Relaxed surfaces of TaTlF6 (R-3m)

Miller indices refer to the conventional cell with roughly a = 7.8 Å, c = 7.8 Å. A slab's termination, or an adsorbate's site, needn't be the most stable one. Unless it was free, the lattice is the bulk crystal's, which may come from another functional.

A (11-20) slab (18 F, 3 Ta and 3 Tl atoms), relaxed in r2SCAN:
24
Lattice="5.1773 0 0 -1.2565 6.7472 0 0 0 25.3234" pbc="T T F"
F 3.378 2.638 7.467
F 0.543 4.109 7.467
F 0.302 1.701 8.78
Ta -0.628 3.374 8.752
F 3.619 5.046 8.78
Tl 2.589 0 8.905
F 3.375 2.705 10.124
F 0.546 4.042 10.124
F 1.248 0.548 11.326
F 2.673 6.199 11.326
Ta 0 0 12.662
F 4.459 1.763 12.662
Tl 1.96 3.374 12.662
F -0.538 4.984 12.662
F 1.248 0.548 13.997
F 2.673 6.199 13.997
F 3.375 2.705 15.199
F 0.546 4.042 15.199
Tl 2.589 0 16.419
F 0.302 1.701 16.543
F 3.619 5.046 16.543
Ta -0.628 3.374 16.571
F 3.378 2.638 17.856
F 0.543 4.109 17.856

A (01-12) slab (24 F, 4 Ta and 4 Tl atoms), relaxed in r2SCAN:
32
Lattice="5.1773 0 0 0 7.7533 0 0 0 28.5128" pbc="T T F"
F 0.857 0 7.507
F 4.017 1.4 8.684
F 4.017 6.353 8.684
Ta 0.02 0 9.181
Tl 2.481 3.877 9.376
F 1.268 1.316 9.846
F 1.268 6.437 9.846
F 0.133 3.877 10.806
F 4.437 0 10.957
F 3.301 2.565 11.944
F 3.301 5.188 11.944
Tl 2 0 12.442
Ta 4.546 3.877 12.573
F 0.587 2.528 13.121
F 0.587 5.225 13.121
F 4.705 0 14.213
F 3.765 3.877 14.3
F 2.705 1.349 15.392
F 2.705 6.405 15.392
Ta 3.923 0 15.94
Tl 1.293 3.877 16.07
F 5.169 1.312 16.568
F 5.169 6.441 16.568
F 4.033 3.877 17.556
F 3.16 0 17.706
F 2.024 2.561 18.667
F 2.024 5.193 18.667
Tl 0.812 0 19.137
Ta 3.273 3.877 19.332
F 4.452 2.477 19.829
F 4.452 5.277 19.829
F 2.436 3.877 21.006

A (10-14) slab (36 F, 6 Ta and 6 Tl atoms), relaxed in r2SCAN:
48
Lattice="7.7533 0 0 0 9.323 0 0 0 26.8553" pbc="T T F"
F 1.371 9.21 7.572
F 6.383 9.21 7.572
F 0 2.037 8.525
Ta 0 0.159 8.818
Tl 0 4.969 8.774
F 0 7.602 9.271
F 2.529 5.773 9.396
F 5.225 5.773 9.396
F 3.877 8.098 9.941
F 1.315 0.372 10.227
F 6.438 0.372 10.227
Ta 3.877 6.33 10.631
Tl 3.877 1.514 10.741
F 1.355 3.13 11.082
F 6.399 3.13 11.082
F 3.877 4.584 11.412
F 0 5.342 11.591
F 2.539 6.82 11.9
F 5.214 6.82 11.9
Ta 0 3.576 12.342
Tl 0 8.242 12.472
F 0 1.804 13.033
F 2.563 0.214 13.213
F 5.191 0.214 13.213
F 1.314 4.057 13.642
F 6.439 4.057 13.642
F 3.877 2.467 13.822
Tl 3.877 5.351 14.383
Ta 3.877 0.695 14.514
F 1.337 6.774 14.955
F 6.416 6.774 14.955
F 3.877 8.251 15.264
F 0 9.01 15.443
F 2.522 1.141 15.773
F 5.231 1.141 15.773
Tl 0 2.757 16.114
Ta 0 7.263 16.224
F 2.562 3.898 16.628
F 5.192 3.898 16.628
F 0 5.496 16.915
F 1.348 7.821 17.459
F 6.405 7.821 17.459
F 3.877 5.991 17.584
Ta 3.877 4.112 18.037
Tl 3.877 8.625 18.082
F 3.877 2.234 18.33
F 2.506 4.384 19.284
F 5.247 4.384 19.284
